Relaxed structures from a DFT study of an O vacancy holding one H in amorphous In-Ga oxide (In:Ga = 2:1)

They can include metastable forms and reference structures, such as a clean host or a free molecule. Learned potentials proposed many of the starting structures, and made any amorphous part.

A periodic cell (Ga24HIn48O107, charge +1), relaxed in HSE06:
180
Lattice="13.109 0 0 0 13.109 0 0 0 13.109" pbc="T T T"
O 5.608 6.612 0.042
In 10.463 1.079 0.101
In 3.698 10.151 0.13
O 6.388 0.771 0.208
O 1.598 9.836 0.159
In 0.347 11.451 0.392
In 4.377 0.765 0.592
O 8.982 12.62 0.569
O 8.786 2.187 0.705
O 4.284 2.868 0.75
O 0.765 5.111 0.679
O 7.087 4.271 0.808
Ga 10.618 9.345 0.807
O 10.765 4.673 0.906
O 11.32 7.624 0.931
O 3.553 12.051 0.926
O 0.959 2.17 0.993
In 7.077 9.633 1.165
In 12.583 3.724 1.426
In 0.456 7.164 1.43
O 4.909 9.321 1.546
In 2.648 4.599 1.617
In 9.016 3.937 1.747
O 11.902 10.421 1.665
Ga 5.643 3.629 1.846
In 7.502 0.379 1.915
O 2.612 6.824 1.908
In 4.811 7.227 1.897
O 9.217 10.01 1.866
O 6.522 11.55 2.072
O 11.289 0.698 2.152
In 10.305 11.941 2.195
O 0.997 12.33 2.176
O 8.886 5.972 2.288
Ga 10.636 6.579 2.314
O 4.516 4.933 2.525
O 6.78 7.837 2.512
In 0.24 1.119 2.62
Ga 2.787 12.344 2.575
O 12.318 5.939 2.746
O 3.734 0.815 2.803
O 0.745 8.598 2.906
O 6.315 2.235 2.957
O 1.592 3.76 3.244
O 12.099 2.978 3.303
O 8.89 0.063 3.452
Ga 7.621 6.611 3.546
O 10.202 7.986 3.516
O 9.214 3.255 3.627
In 12.605 9.973 3.712
In 5.555 10.798 3.718
O 3.429 11.08 3.739
O 6.586 5.065 3.841
In 2.34 7.655 3.812
Ga 9.372 9.653 3.816
In 10.477 1.704 3.976
O 10.754 10.916 4.085
O 4.34 7.187 4.153
O 7.744 10.449 4.303
In 12.797 4.736 4.381
O 1.034 1.08 4.484
In 4.907 1.222 4.473
Ga 4.786 5.384 4.509
In 7.447 3.302 4.59
Ga 2.028 2.699 4.745
O 0.691 11.351 4.803
O 5.89 12.58 4.993
O 1.274 6.375 5.07
Ga 2.383 10.777 5.246
O 11.436 0.448 5.283
O 3.422 4.326 5.283
O 7.954 7.132 5.278
In 8.061 12.471 5.349
O 11.142 5.503 5.372
In 10.457 7.431 5.539
O 2.466 8.933 5.506
O 12.162 8.822 5.582
O 5.33 9.718 5.575
Ga 0.076 12.962 5.697
O 8.669 1.454 5.841
O 3.319 1.757 5.803
O 5.95 2.532 5.817
O 9.489 9.291 5.818
O 0.839 3.709 5.892
In 7.42 9.304 6.088
O 11.025 2.826 6.343
O 7.999 4.466 6.315
O 5.33 5.941 6.271
Ga 1.872 5.209 6.41
In 4.509 7.964 6.413
In 0.768 8.05 6.523
In 10.989 10.614 6.498
O 3.076 11.718 6.639
Ga 10.305 0.854 6.786
Ga 7.117 6.112 6.751
In 10.03 4.553 6.899
O 9.588 12.171 6.883
O 7.189 11.241 7.019
In 5.157 11.6 7.036
In 4.225 3.318 7.095
O 12.465 11.873 7.115
O 0.772 0.894 7.186
In 7.471 2.467 7.421
O 9.796 6.711 7.433
O 6.596 7.962 7.424
In 12.75 2.734 7.469
O 0.559 6.228 7.5
In 2.818 0.482 7.687
O 2.971 4.893 7.843
O 0.839 9.633 7.793
O 3.202 7.774 8.031
O 4.912 0.373 8.057
O 11.164 1.181 8.409
O 10.739 9.578 8.367
O 8.16 0.779 8.465
O 5.824 3.295 8.472
O 8.925 3.492 8.601
O 4.598 10.246 8.567
O 3.002 2.324 8.708
Ga 10.203 7.893 8.743
O 7.112 5.859 8.751
In 2.586 10.117 8.786
In 8.161 11.799 8.788
O 11.039 4.879 8.941
In 12.882 12.955 8.865
Ga 3.076 6.26 9.055
Ga 7.048 7.838 9.223
H 11.119 4.001 9.329
In 12.919 5.807 9.341
O 2.14 12.248 9.302
Ga 1.387 2.856 9.423
In 12.6 9.622 9.367
O 7.546 9.76 9.469
In 9.49 1.77 9.792
Ga 5.967 4.632 9.805
O 11.798 7.593 9.792
In 5.604 1.123 9.922
O 8.836 7.556 9.941
In 8.932 5.213 9.97
O 0.457 1.373 10.088
O 12.203 11.477 10.142
O 4.481 5.736 10.211
O 6.435 12.268 10.165
O 1.662 6.136 10.266
O 1.319 9.41 10.335
In 5.609 10.324 10.418
O 5.86 8.13 10.61
O 9.168 11.487 10.756
O 7.625 1.362 10.969
O 5.527 3.08 10.995
Ga 2.751 12.542 11.056
O 10.545 0.699 11.163
O 1.657 3.384 11.242
O 9.565 3.441 11.198
O 7.241 4.981 11.235
In 8.592 9.431 11.315
O 3.824 11.026 11.341
Ga 10.883 11.997 11.262
O 12.414 5.184 11.39
O 3.874 0.934 11.484
Ga 4.719 7.013 11.607
In 3.697 3.302 11.831
Ga 1.281 5.285 11.949
O 9.782 5.945 11.886
In 11.423 7.259 11.895
Ga 1.67 8.594 11.875
In 7.569 12.554 11.999
In 0.505 1.624 12.131
O 3.446 8.222 12.099
O 10.654 9.33 12.052
In 7.446 2.947 12.224
Ga 10.899 4.28 12.154
O 1.353 12.812 12.221
O 6.91 10.532 12.301
O 0.446 7.358 12.437
O 11.839 2.658 12.745
O 3.072 5.111 12.652
In 7.666 6.297 12.906
O 11.633 12.274 12.93
O 8.218 8.254 13.033

A periodic cell (Ga24HIn48O107, charge +1), relaxed in r2SCAN:
180
Lattice="13.109 0 0 0 13.109 0 0 0 13.109" pbc="T T T"
O 5.632 6.741 0.148
O 1.587 9.947 0.142
In 3.71 10.229 0.128
O 6.356 0.933 0.158
In 0.253 11.511 0.347
In 4.336 0.872 0.588
O 0.986 5.081 0.617
O 8.914 12.648 0.592
O 4.271 3.029 0.762
O 3.436 12.155 0.82
O 0.887 2.157 0.86
O 7.093 4.287 0.854
Ga 10.559 9.223 0.894
O 8.774 2.206 0.957
O 11.4 7.553 0.999
O 10.808 4.765 1.11
In 7.073 9.744 1.173
In 0.542 7.178 1.393
In 12.695 3.814 1.503
In 2.742 4.555 1.633
O 11.895 10.364 1.621
O 4.869 9.471 1.676
O 9.169 10.094 1.845
In 7.511 0.5 1.917
Ga 5.711 3.685 1.937
In 9.013 4.041 1.866
O 2.684 6.8 1.948
In 4.785 7.334 1.973
O 6.46 11.687 2.023
In 10.364 11.944 2.026
O 11.282 0.705 2.123
O 0.944 12.342 2.132
O 8.82 6.157 2.163
In 0.241 1.163 2.536
Ga 10.774 6.474 2.494
Ga 2.726 12.368 2.528
O 6.721 7.943 2.62
O 3.714 0.831 2.746
O 4.526 4.9 2.664
O 12.639 5.819 2.683
O 0.798 8.594 2.908
O 6.319 2.227 2.991
O 1.743 3.499 3.124
O 12.125 2.952 3.354
O 10.46 8.297 3.363
O 8.874 0.089 3.496
Ga 7.599 6.627 3.526
In 5.46 10.75 3.605
O 9.236 3.252 3.706
In 12.435 9.783 3.664
O 3.334 11.124 3.739
Ga 9.358 9.796 3.778
In 10.441 1.621 3.874
O 6.64 5.036 3.862
In 2.233 7.479 3.891
O 10.755 11.053 4.066
O 7.645 10.432 4.237
O 10.627 5.776 4.3
O 4.296 7.138 4.25
In 4.94 1.193 4.41
O 0.974 0.951 4.456
In 12.477 4.752 4.54
Ga 4.8 5.344 4.57
Ga 1.976 2.585 4.68
In 7.513 3.298 4.716
O 0.535 11.232 4.8
O 5.816 12.502 4.948
O 1.08 6.263 5.129
Ga 2.242 10.659 5.174
O 7.904 7.158 5.276
In 7.971 12.391 5.269
In 10.351 7.474 5.4
O 3.356 4.424 5.458
O 2.402 8.846 5.519
O 5.266 9.653 5.536
O 11.468 0.881 5.559
O 3.321 1.73 5.71
O 12.131 8.737 5.653
O 9.445 9.34 5.729
Ga 0.011 12.85 5.665
O 5.942 2.495 5.84
O 0.852 3.589 5.842
O 8.617 1.49 5.938
In 7.379 9.247 6.039
O 11.319 3.858 6.155
O 5.364 5.805 6.34
O 8.014 4.464 6.435
In 4.443 7.865 6.374
Ga 1.773 5.142 6.505
In 11.031 10.534 6.493
In 0.742 7.901 6.631
O 2.934 11.513 6.665
O 9.541 12.036 6.713
In 12.528 2.393 6.84
Ga 7.125 6.106 6.8
In 5.098 11.374 6.943
Ga 10.022 0.659 6.988
In 4.256 3.288 7.032
O 7.162 11.178 7.027
O 0.818 0.84 7.102
O 12.367 11.949 7.164
In 9.909 4.65 7.34
O 9.843 6.802 7.31
In 2.849 0.378 7.437
In 7.453 2.379 7.544
O 0.266 6.008 7.495
O 2.892 6.991 7.505
O 6.52 7.949 7.454
O 0.79 9.579 7.79
O 4.958 0.152 7.856
O 2.487 4.346 8.137
O 11.2 1.443 8.222
O 10.657 9.604 8.38
O 8.557 0.712 8.497
O 5.788 3.29 8.479
O 4.465 10.046 8.55
O 3.349 1.96 8.68
Ga 10.195 7.878 8.742
O 8.796 3.424 8.782
O 7.198 5.867 8.776
In 2.452 10.363 8.766
In 8.064 11.793 8.84
In 12.963 0.038 8.918
Ga 3.003 5.959 9.037
O 10.791 5.067 9.19
Ga 6.974 7.821 9.282
O 2.047 12.41 9.29
In 12.696 5.79 9.417
In 12.541 9.663 9.374
O 7.441 9.824 9.526
Ga 2.071 2.969 9.578
O 0.523 1.931 9.701
In 5.133 1.121 9.782
Ga 6.048 4.631 9.807
O 11.773 7.686 9.838
In 9.768 1.922 9.908
O 4.569 5.83 10.019
O 8.81 7.641 9.951
H 3.606 3.684 10.079
O 12.225 11.567 10.058
In 8.937 5.286 10.202
O 1.562 6.104 10.178
O 6.356 12.466 10.174
O 1.288 9.529 10.339
In 5.516 10.312 10.424
O 5.801 8.114 10.676
O 9.206 11.532 10.758
O 11.203 0.838 11.002
O 5.787 2.866 11.007
Ga 2.618 12.606 11.114
Ga 10.923 12.078 11.209
O 7.143 5.073 11.315
In 8.614 9.464 11.325
O 3.729 11.11 11.283
O 8.481 1.189 11.448
O 1.637 3.478 11.424
O 9.504 3.534 11.414
O 3.727 0.991 11.503
O 12.358 5.293 11.527
Ga 4.612 6.918 11.706
In 3.874 3.499 11.845
In 0.286 1.819 11.924
Ga 1.36 5.382 11.922
Ga 1.698 8.708 11.866
In 11.452 7.308 11.958
In 7.492 12.564 12.029
O 1.053 12.923 12.01
O 9.719 6.057 12.094
O 3.48 8.346 12.12
O 10.662 9.32 12.114
In 7.5 2.849 12.303
Ga 10.86 4.41 12.323
O 6.789 10.579 12.276
O 3.299 5.454 12.438
O 0.56 7.381 12.408
O 11.714 2.768 12.836
O 11.441 12.243 12.972
In 10.298 1.15 13.057
In 7.696 6.371 13.091
O 8.226 8.38 13.091

A periodic cell (Ga24HIn48O107, charge +1), relaxed in HSE06:
180
Lattice="13.109 0 0 0 13.109 0 0 0 13.109" pbc="T T T"
O 5.603 6.712 0.143
O 1.579 9.973 0.138
In 3.693 10.231 0.137
O 6.359 0.914 0.179
In 0.26 11.535 0.36
In 4.343 0.874 0.574
O 0.998 5.057 0.62
O 8.928 12.662 0.595
O 4.265 3.026 0.742
O 7.092 4.282 0.846
O 3.468 12.157 0.828
O 0.862 2.173 0.877
O 8.78 2.214 0.925
Ga 10.59 9.226 0.918
O 11.393 7.542 1.013
O 10.794 4.733 1.075
In 7.062 9.734 1.171
In 0.534 7.142 1.401
In 12.667 3.812 1.483
O 11.911 10.376 1.629
In 2.732 4.531 1.663
O 4.865 9.463 1.657
O 9.175 10.084 1.833
In 7.519 0.494 1.917
Ga 5.707 3.671 1.928
In 9.009 4.037 1.851
O 2.678 6.775 1.961
In 4.771 7.339 1.959
O 6.488 11.662 2.044
In 10.372 11.942 2.014
O 11.29 0.695 2.129
O 0.975 12.38 2.12
O 8.838 6.139 2.194
In 0.24 1.178 2.547
Ga 10.765 6.483 2.52
Ga 2.753 12.379 2.526
O 6.705 7.919 2.601
O 3.749 0.828 2.746
O 4.518 4.858 2.678
O 12.62 5.784 2.665
O 0.768 8.553 2.912
O 6.329 2.227 2.986
O 1.769 3.471 3.149
O 12.122 2.957 3.344
O 10.459 8.304 3.367
O 8.864 0.102 3.495
Ga 7.594 6.629 3.524
In 5.474 10.768 3.623
O 9.223 3.233 3.682
In 12.444 9.787 3.67
O 3.353 11.129 3.734
Ga 9.362 9.807 3.772
In 10.438 1.616 3.857
O 6.639 5.04 3.864
In 2.219 7.465 3.892
O 10.761 11.053 4.035
O 4.274 7.13 4.229
O 10.667 5.804 4.329
O 7.65 10.434 4.252
In 4.96 1.202 4.409
O 0.959 0.956 4.464
In 12.484 4.745 4.537
Ga 4.803 5.345 4.569
Ga 1.976 2.569 4.703
In 7.52 3.321 4.716
O 0.556 11.233 4.787
O 5.833 12.516 4.951
O 1.078 6.253 5.135
Ga 2.261 10.66 5.17
O 7.916 7.181 5.262
In 7.972 12.397 5.263
In 10.358 7.499 5.404
O 11.466 0.891 5.541
O 3.383 4.434 5.51
O 2.395 8.842 5.502
O 5.273 9.655 5.552
O 3.335 1.717 5.71
O 12.137 8.755 5.651
O 9.45 9.355 5.723
Ga 0.011 12.841 5.658
O 5.951 2.509 5.833
O 8.616 1.511 5.948
O 0.86 3.586 5.853
In 7.392 9.266 6.052
O 11.352 3.886 6.182
O 5.397 5.867 6.305
In 4.45 7.852 6.343
O 8.032 4.488 6.429
Ga 1.78 5.145 6.52
In 11.018 10.539 6.502
In 0.743 7.909 6.62
O 2.952 11.515 6.655
O 9.549 12.053 6.651
In 12.52 2.373 6.802
Ga 7.149 6.137 6.791
Ga 10.013 0.664 6.979
In 4.253 3.254 7.042
O 7.166 11.192 7.046
In 5.102 11.367 6.97
O 0.818 0.832 7.103
O 12.367 11.944 7.145
In 9.924 4.675 7.334
O 9.84 6.821 7.299
In 2.846 0.361 7.448
In 7.47 2.409 7.535
O 0.288 6.043 7.519
O 2.914 6.971 7.489
O 6.556 7.968 7.459
O 0.816 9.555 7.811
O 4.94 0.136 7.887
O 11.208 1.432 8.205
O 2.469 4.338 8.163
O 10.69 9.579 8.362
O 8.55 0.704 8.487
O 5.8 3.301 8.466
O 4.457 10.075 8.581
O 3.347 1.958 8.668
O 8.837 3.421 8.753
O 7.202 5.875 8.775
Ga 10.201 7.865 8.754
In 2.453 10.354 8.792
In 12.956 0.036 8.905
In 8.007 11.815 8.881
Ga 2.99 5.958 9.036
O 10.773 5.156 9.18
Ga 6.973 7.836 9.287
O 2.044 12.393 9.293
In 12.694 5.83 9.428
In 12.549 9.665 9.37
Ga 2.067 2.954 9.578
O 7.422 9.84 9.555
O 0.543 1.886 9.735
In 5.12 1.115 9.8
Ga 6.041 4.647 9.788
In 9.746 1.903 9.897
O 8.803 7.662 9.948
O 11.77 7.707 9.871
O 4.557 5.825 10.016
O 12.21 11.57 10.036
H 3.636 3.651 10.073
In 8.931 5.286 10.195
O 1.554 6.114 10.186
O 6.345 12.475 10.198
O 1.278 9.53 10.354
In 5.508 10.308 10.449
O 5.777 8.114 10.665
O 9.199 11.52 10.764
O 11.149 0.822 10.997
O 5.785 2.851 11.008
Ga 2.614 12.595 11.114
Ga 10.916 12.072 11.2
O 7.141 5.057 11.298
In 8.6 9.464 11.341
O 3.727 11.103 11.3
O 8.45 1.189 11.434
O 1.644 3.481 11.412
O 9.501 3.528 11.382
O 3.73 0.968 11.498
O 12.345 5.301 11.524
Ga 4.588 6.925 11.704
In 3.885 3.529 11.836
In 0.318 1.826 11.939
Ga 1.366 5.38 11.924
Ga 1.677 8.712 11.885
In 11.426 7.294 11.978
In 7.493 12.566 12.042
O 1.064 12.933 12.027
O 9.695 6.046 12.088
O 3.459 8.349 12.131
O 10.628 9.29 12.146
In 7.5 2.848 12.29
Ga 10.852 4.393 12.299
O 6.795 10.595 12.286
O 3.29 5.461 12.418
O 0.546 7.383 12.432
O 11.719 2.749 12.799
In 10.299 1.149 13.041
O 11.451 12.235 12.96
In 7.66 6.36 13.06
O 8.144 8.36 13.065
